Relaxed structures: P6222 NbGe2(0001) on R-3m Ba3P2O8(0001)

4 cells of NbGe2(0001) on 3 of Ba3P2O8(0001), with [2-1-10] along [10-10]; the film is strained by −2.6% and −2.6% in the plane and +1.4% along its normal. The learned potential PET-MAD placed the film on the substrate, for up to three pairs of terminations. DFT then relaxed up to 6 Å on each side of the interface, with the rest of the substrate held and the rest of the film rigid, and the same atoms of each slab alone.

The interface (27 Ba, 48 Ge, 24 Nb, 72 O and 18 P atoms), relaxed in r2SCAN+rVV10:
189
Lattice="0 9.6562 0 -8.3626 -4.8281 0 0 0 48" pbc="T T F"
Ba -5.574 -0.001 7.385
Ba -8.362 4.827 7.385
Ba -2.787 4.827 7.385
O -6.828 -2.487 7.818
O -2.795 0.162 7.812
O -7.106 2.331 7.82
O -4.04 2.342 7.818
O -1.531 2.331 7.82
O -5.583 4.99 7.812
O -0.008 4.99 7.812
O -4.319 7.159 7.82
O -1.253 7.17 7.818
P -5.577 -3.219 8.355
P -2.789 1.609 8.355
P -0.002 6.437 8.355
Ba -2.787 -1.606 9.856
O -5.574 -0.002 9.91
O -2.79 1.602 9.898
Ba -5.574 3.222 9.856
Ba 0.001 3.222 9.856
O -2.787 4.827 9.91
O -5.578 6.43 9.898
O -0.003 6.43 9.898
O 0.001 9.655 9.91
P -5.575 0 11.45
P 0 0 11.45
P -2.787 4.828 11.45
O -6.835 -0.727 11.971
O -4.315 -0.727 11.971
O -1.26 -0.727 11.971
O -5.575 1.455 11.971
O 0 1.455 11.971
O -7.103 4.101 11.971
O -4.047 4.101 11.971
O -1.528 4.101 11.971
O -2.788 6.283 11.971
Ba -5.575 -3.219 12.512
Ba -2.788 1.609 12.512
Ba 0 6.438 12.512
Ba -2.788 -1.609 14.237
Ba -5.575 3.219 14.237
Ba 0 3.219 14.237
O -7.103 -4.101 14.778
O -5.575 -1.455 14.778
O -6.835 0.727 14.778
O -4.315 0.727 14.778
O -1.26 0.727 14.778
O -2.788 3.373 14.778
O -4.047 5.556 14.778
O -1.528 5.556 14.778
O 0 8.201 14.778
P -5.575 0 15.308
P 0 0 15.308
P -2.788 4.828 15.308
O -5.575 0 16.842
O 0 0 16.842
O -2.788 4.828 16.842
Ba -5.575 -3.219 16.858
O -2.788 -1.609 16.874
Ba -2.788 1.609 16.858
O -5.575 3.219 16.874
O 0 3.219 16.874
Ba 0 6.438 16.858
P -2.788 -1.609 18.409
P -5.575 3.219 18.409
P 0 3.219 18.409
O -7.103 -2.337 18.939
O -4.047 -2.337 18.939
O -2.788 -0.155 18.939
O -6.835 2.491 18.939
O -4.315 2.491 18.939
O -1.26 2.491 18.939
O -5.575 4.673 18.939
O 0 4.673 18.939
O -1.528 7.319 18.939
Ba -5.575 0 19.479
Ba 0 0 19.479
Ba -2.788 4.828 19.479
Ba -5.575 -3.219 21.205
Ba -2.788 1.609 21.205
Ba 0 6.438 21.205
O -8.361 -3.068 21.695
O -7.104 -0.853 21.659
O -4.046 -0.855 21.668
O -5.582 1.722 21.719
O -4.312 3.904 21.741
O -1.267 3.936 21.747
O -2.787 6.589 21.702
O -1.518 8.767 21.721
O -6.85 3.905 21.757
P -8.336 -1.609 22.224
P -2.805 -1.605 22.22
P -5.579 3.176 22.259
O -5.541 -3.166 23.742
O -8.242 -1.606 23.746
O -2.862 -1.581 23.743
O -5.568 3.125 23.791
Ba -5.585 -0.037 23.901
Ba -0.004 -0.002 23.877
Ba -2.827 4.803 23.877
O -2.201 1.358 24.321
O -0.62 6.106 24.361
P -5.566 6.438 25.287
P -2.725 1.629 25.746
O -6.832 -3.944 25.765
O -4.316 5.707 25.801
P -0.08 6.439 25.763
O -5.575 -1.78 25.863
O -4.082 0.941 25.927
O -0.001 7.959 25.933
O -7.08 0.94 25.959
O -2.809 3.143 25.967
Ba -8.285 -1.623 26.321
Ba -2.866 -1.585 26.311
Ba -5.589 3.266 26.408
O -1.708 1.026 26.816
O -1.086 5.879 26.869
Ge -7.002 -3.94 29.096
Nb -1.497 0.971 29.102
Nb -1.315 5.799 29.077
Ge -6.928 0.893 29.244
Ge -4.244 1.029 29.207
Ge -2.892 3.355 29.169
Ge -8.293 3.452 29.152
Ge -4.151 5.832 29.153
Ge -2.848 -1.507 29.419
Ge -8.328 -1.422 29.413
Nb -5.585 -1.47 29.476
Nb -5.595 3.378 29.595
Ge -2.064 -0.266 31.531
Ge -0.752 2.158 31.52
Ge -2.076 4.558 31.486
Ge -0.712 7.006 31.469
Ge -6.289 -2.732 31.578
Ge -4.884 -0.208 31.594
Ge -6.302 2.076 31.632
Nb -3.512 2.193 31.646
Nb -7.661 4.548 31.629
Ge -4.861 4.652 31.627
Nb -7.657 -0.287 31.7
Nb -3.506 7 31.689
Nb -7.687 -2.674 33.877
Ge -4.916 -2.692 33.901
Nb -3.479 -0.264 33.88
Ge -0.723 -0.289 33.881
Ge -6.252 -0.248 33.909
Ge -4.907 2.135 33.896
Nb -7.689 2.152 33.892
Ge -2.078 2.178 33.88
Ge -0.746 4.544 33.882
Ge -6.264 4.581 33.886
Nb -3.484 4.564 33.894
Ge -2.063 7.001 33.879
Ge -6.947 -3.881 36.173
Nb -5.585 -1.469 36.174
Ge -2.766 -1.467 36.173
Ge -6.947 0.947 36.173
Ge -4.221 0.942 36.175
Nb -1.404 0.945 36.174
Nb -5.585 3.359 36.174
Ge -2.766 3.361 36.173
Ge -0.04 3.356 36.175
Ge -4.221 5.77 36.175
Nb -1.404 5.773 36.174
Ge -0.04 8.184 36.175
Nb -7.677 -0.262 38.414
Nb -3.496 2.152 38.414
Nb -7.677 4.566 38.414
Nb -3.496 6.98 38.414
Ge -6.246 -2.7 38.472
Ge -2.065 -0.285 38.472
Ge -4.925 -0.243 38.474
Ge -6.246 2.129 38.472
Ge -0.744 2.172 38.474
Ge -2.065 4.543 38.472
Ge -4.925 4.586 38.474
Ge -0.744 7 38.474
Nb -7.675 -2.672 40.622
Nb -3.494 -0.259 40.622
Nb -7.675 2.156 40.622
Nb -3.494 4.57 40.622
Ge -4.852 -2.659 40.843
Ge -6.323 -0.27 40.845
Ge -0.67 -0.245 40.843
Ge -2.142 2.144 40.845
Ge -4.852 2.169 40.843
Ge -6.323 4.558 40.845
Ge -0.67 4.583 40.843
Ge -2.142 6.972 40.845

The strained slab of P6222 NbGe2(0001) alone (48 Ge and 24 Nb atoms), relaxed in r2SCAN+rVV10:
72
Lattice="0 9.6562 0 -8.3626 -4.8281 0 0 0 25.6" pbc="T T F"
Ge -8.333 -1.546 6.963
Ge -7.049 0.755 6.962
Ge -4.152 0.868 6.963
Ge -2.868 3.169 6.962
Ge -8.333 3.283 6.963
Ge -7.049 5.583 6.962
Ge -4.152 5.697 6.963
Ge -2.868 7.997 6.962
Nb -5.601 -1.603 7.206
Nb -1.419 0.811 7.206
Nb -5.601 3.225 7.206
Nb -1.419 5.639 7.206
Ge -6.298 -2.865 9.327
Ge -2.117 -0.451 9.327
Ge -4.902 -0.342 9.328
Ge -6.298 1.963 9.327
Ge -0.721 2.072 9.328
Ge -2.117 4.378 9.327
Ge -4.902 4.486 9.328
Ge -0.721 6.9 9.328
Nb -7.691 -0.396 9.422
Nb -3.51 2.018 9.423
Nb -7.691 4.432 9.422
Nb -3.51 6.846 9.422
Ge -4.931 -2.825 11.648
Ge -6.268 -0.381 11.647
Ge -0.75 -0.411 11.648
Ge -4.931 2.003 11.648
Ge -2.087 2.033 11.647
Ge -6.268 4.448 11.647
Ge -0.75 4.417 11.648
Ge -2.087 6.862 11.647
Nb -7.691 -2.809 11.663
Nb -3.509 -0.395 11.663
Nb -7.691 2.019 11.663
Nb -3.509 4.433 11.663
Ge -6.963 -4.014 13.937
Nb -5.601 -1.603 13.938
Ge -2.781 -1.6 13.937
Ge -6.963 0.814 13.937
Ge -4.236 0.809 13.939
Nb -1.419 0.811 13.938
Nb -5.601 3.226 13.938
Ge -2.781 3.228 13.937
Ge -0.055 3.223 13.939
Ge -4.236 5.637 13.939
Nb -1.419 5.639 13.938
Ge -0.055 8.051 13.939
Ge -6.261 -2.833 16.236
Nb -7.692 -0.395 16.178
Ge -4.941 -0.376 16.238
Ge -2.08 -0.419 16.236
Ge -6.261 1.995 16.236
Nb -3.511 2.019 16.178
Ge -0.759 2.038 16.238
Nb -7.692 4.433 16.178
Ge -2.08 4.409 16.236
Ge -4.941 4.452 16.238
Nb -3.511 6.847 16.178
Ge -0.759 6.866 16.238
Nb -7.69 -2.806 18.386
Nb -3.509 -0.392 18.386
Nb -7.69 2.022 18.386
Nb -3.509 4.436 18.386
Ge -4.867 -2.792 18.607
Ge -6.339 -0.403 18.609
Ge -0.686 -0.378 18.607
Ge -4.867 2.036 18.607
Ge -2.158 2.011 18.609
Ge -6.339 4.425 18.609
Ge -0.686 4.45 18.607
Ge -2.158 6.839 18.609
